Relaxed surfaces of VIrBe4 (P63mc)

Miller indices refer to the conventional cell with roughly a = 4.3 Å, c = 7.1 Å. A slab's termination, or an adsorbate's site, needn't be the most stable one. Unless it was free, the lattice is the bulk crystal's, which may come from another functional.

A (0001) slab (16 Be, 4 Ir and 4 V atoms, net moment 5.3 μB), relaxed in r2SCAN with the first 8 atoms held:
24
Lattice="4.3317 0 0 -2.1658 3.7513 0 0 0 27.3652" pbc="T T F"
Ir 0 2.501 12.126
Be 0 0 12.593
V 2.166 1.25 13.018
Be 0 1.268 14.347
Be -1.068 3.117 14.347
Be 1.068 3.117 14.347
Ir 2.166 1.25 15.66
Be 0 0 16.126
Be 0 1.258 7.382
Be -1.076 3.122 7.382
Be 1.076 3.122 7.382
Ir 2.166 1.25 8.692
Be 0 0 9.075
V 0 2.501 9.481
Be 1.101 0.636 10.824
Be 3.231 0.636 10.824
Be 2.166 2.48 10.824
V 0 2.501 16.563
Be 1.096 0.633 17.872
Be 3.235 0.633 17.872
Be 2.166 2.485 17.872
Ir 0 2.501 19.157
Be 0 0 19.692
V 2.166 1.25 20.001

A (10-10) slab (24 Be, 6 Ir and 6 V atoms, net moment 5.7 μB), relaxed in r2SCAN with the first 17 atoms held:
36
Lattice="4.3317 0 0 0 7.067 0 0 0 25.1975" pbc="T T F"
V 2.166 3.972 10.415
Be 0 5.301 10.397
Ir 2.166 6.613 10.415
Be 1.098 1.767 11.031
Be 3.234 1.767 11.031
Be 0 0.013 11.665
Be 0 3.547 11.665
Be 1.098 5.301 12.299
Be 3.234 5.301 12.299
V 2.166 0.439 12.916
Be 0 1.767 12.933
Ir 2.166 3.08 12.916
Be 2.166 5.301 14.149
V 0 3.972 14.166
Ir 0 6.613 14.166
Be 1.068 1.767 14.783
Be 3.264 1.767 14.783
Be 1.075 1.76 7.473
Be 3.257 1.76 7.473
Be 2.166 3.51 8.029
Be 2.166 7.019 7.965
Be 1.087 5.274 8.578
Be 3.245 5.274 8.578
V 0 0.36 9.054
Be 2.166 1.723 9.238
Ir 0 3.058 9.188
Be 2.166 0.025 15.366
Be 2.166 3.528 15.407
Be 1.059 5.308 16.003
Be 3.273 5.308 16.003
Ir 0 3.095 16.606
V 0 0.51 16.814
Be 2.166 1.779 16.79
Ir 2.166 6.515 17.585
V 2.166 3.994 17.875
Be 0 5.326 17.916

A (10-11) slab (32 Be, 8 Ir and 8 V atoms, net moment 11.4 μB), relaxed in r2SCAN with the first 18 atoms held:
48
Lattice="4.3317 0 0 2.1658 8.001 0 0 0 27.2616" pbc="T T F"
Be 4.332 7.209 11.232
Ir 4.332 4.669 11.28
Ir 4.332 0.375 11.832
Be 1.068 2.626 12.329
Be 3.264 2.626 12.329
Be 2.166 4.495 12.603
Be 3.264 6.342 12.866
Be 5.4 6.342 12.866
V 2.166 0.577 13.355
V 4.332 4.284 13.907
Be 4.332 1.759 13.962
Be 2.166 7.616 14.26
Be 2.166 5.45 14.545
Ir 2.166 2.91 14.593
Ir 4.332 6.617 15.145
Be 1.098 0.867 15.642
Be 3.234 0.867 15.642
Be 4.332 2.736 15.916
Be 4.332 5.474 7.382
V 4.332 7.855 7.362
Be 4.332 2.99 7.684
Be 4.332 0.934 7.912
Ir 2.166 6.545 8.096
Ir 2.166 2.069 8.655
Be 3.222 4.364 8.873
Be 5.441 4.364 8.873
Be 4.332 6.242 9.34
Be 1.07 0.108 9.58
Be 3.262 0.108 9.58
V 4.332 2.357 10.03
Be 2.166 3.543 10.617
V 2.166 6.03 10.563
Be 2.166 1.372 10.97
Be 3.239 4.578 16.163
Be 5.425 4.578 16.163
V 2.166 6.817 16.701
V 2.166 2.532 17.276
Be 4.332 7.994 17.264
Be 4.332 5.867 17.541
Ir 4.332 1.146 17.855
Be 4.332 3.696 17.876
Ir 2.166 4.889 18.375
Be 3.241 7.118 18.926
Be 5.422 7.118 18.926
Be 2.166 0.994 19.162
Be 1.081 2.872 19.473
Be 3.251 2.872 19.473
V 4.332 5.061 19.91

A (11-20) slab (40 Be, 10 Ir and 10 V atoms, net moment 11.9 μB), relaxed in r2SCAN:
60
Lattice="7.067 0 0 0 7.5027 0 0 0 25.3591" pbc="T T F"
Be 1.753 3.215 7.389
Be 5.287 4.288 7.389
Be 6.977 0.078 8.333
Be 1.74 1.278 8.344
V 4.016 2.454 8.31
V 0.482 5.049 8.31
Be 5.274 6.224 8.344
Be 3.443 7.425 8.333
Ir 6.685 2.625 8.532
Ir 3.151 4.877 8.532
Be 5.255 0.608 9.409
Be 1.722 6.895 9.409
Be 1.809 3.095 9.459
Be 5.343 4.408 9.459
V 0.427 1.25 10.468
Be 5.308 2.471 10.515
Be 3.56 3.724 10.542
Be 0.026 3.778 10.542
Be 1.774 5.032 10.515
V 3.96 6.253 10.468
Ir 3.068 1.228 10.553
Ir 6.602 6.275 10.553
Be 5.307 0.623 11.572
Be 1.776 3.115 11.626
Be 5.31 4.388 11.626
Be 1.773 6.88 11.572
Be 0.011 0.002 12.68
Be 1.771 1.266 12.68
V 3.992 2.503 12.68
Ir 6.634 2.462 12.68
V 0.459 5 12.68
Ir 3.101 5.041 12.68
Be 5.305 6.237 12.68
Be 3.545 7.5 12.68
Be 1.776 3.115 13.733
Be 5.31 4.388 13.733
Be 5.307 0.623 13.787
Be 1.773 6.88 13.787
Ir 3.068 1.228 14.806
Be 5.308 2.471 14.844
Be 3.56 3.724 14.817
Be 0.026 3.778 14.817
Be 1.774 5.032 14.844
Ir 6.602 6.275 14.806
V 0.427 1.25 14.891
V 3.96 6.253 14.891
Be 5.255 0.608 15.95
Be 1.809 3.095 15.9
Be 5.343 4.408 15.9
Be 1.722 6.895 15.95
Ir 6.685 2.625 16.828
Ir 3.151 4.877 16.828
Be 6.977 0.078 17.026
Be 1.74 1.278 17.015
V 4.016 2.454 17.049
V 0.482 5.049 17.049
Be 5.274 6.224 17.015
Be 3.443 7.425 17.026
Be 1.753 3.215 17.97
Be 5.287 4.288 17.97

A (20-21) slab (48 Be, 12 Ir and 12 V atoms, net moment 15.1 μB), relaxed in r2SCAN with the first 26 atoms held:
72
Lattice="4.3317 0 0 2.1658 14.6234 0 0 0 25.0155" pbc="T T F"
Ir 4.332 5.751 10.484
Be 2.166 2.466 10.906
V 2.166 13.764 11.317
Be 3.264 7.739 11.65
Be 5.4 7.739 11.65
V 4.332 10.028 11.619
Be 2.166 0.421 11.675
Be 2.166 5.881 11.812
Be 2.166 11.317 11.943
Ir 4.332 1.694 11.995
Be 1.068 3.999 11.969
Be 3.264 3.999 11.969
Ir 4.332 12.581 12.297
Be 2.166 9.296 12.719
V 4.332 5.971 13.13
V 2.166 2.235 13.432
Be 2.166 7.251 13.488
Be 3.264 14.57 13.462
Be 5.4 14.57 13.462
Be 2.166 12.711 13.625
Be 4.332 3.524 13.756
Ir 4.332 8.524 13.808
Be 3.264 10.829 13.781
Be 5.4 10.829 13.781
Ir 2.166 4.788 14.11
Be 4.332 1.503 14.532
Be 4.332 3.278 7.414
V 2.166 0.146 7.728
V 2.166 11.003 7.94
Be 4.332 1.305 8.041
Be 3.203 8.675 8.09
Be 5.461 8.675 8.09
Be 4.332 6.773 8.231
Be 1.078 4.919 8.313
Be 3.253 4.919 8.313
Be 4.332 12.378 8.316
Ir 2.166 2.602 8.519
Ir 2.166 13.627 8.764
Be 4.332 10.24 9.077
V 2.166 6.892 9.337
V 4.332 3.201 9.782
Be 4.332 8.19 9.845
Be 1.072 0.913 9.859
Be 3.26 0.913 9.859
Be 4.332 13.672 10.028
Be 2.166 4.513 10.096
Be 3.23 11.766 10.124
Be 5.433 11.766 10.124
Ir 2.166 9.479 10.231
V 4.332 12.8 15.013
Be 1.079 6.757 15.255
Be 3.252 6.757 15.255
V 2.166 9.052 15.281
Be 2.166 14.071 15.317
Be 4.332 4.929 15.395
Be 1.101 3.045 15.56
Be 3.231 3.045 15.56
Be 4.332 10.323 15.573
Ir 2.166 0.764 15.671
Ir 2.166 11.583 15.851
Be 4.332 8.305 16.41
V 2.166 5.046 16.846
V 4.332 1.296 16.987
Ir 2.166 7.61 17.127
Be 3.245 13.619 17.066
Be 5.419 13.619 17.066
Be 4.332 11.724 17.168
Be 4.332 6.308 17.28
Be 2.166 2.624 17.438
Ir 4.332 3.839 17.397
Be 3.229 9.87 17.382
Be 5.435 9.87 17.382
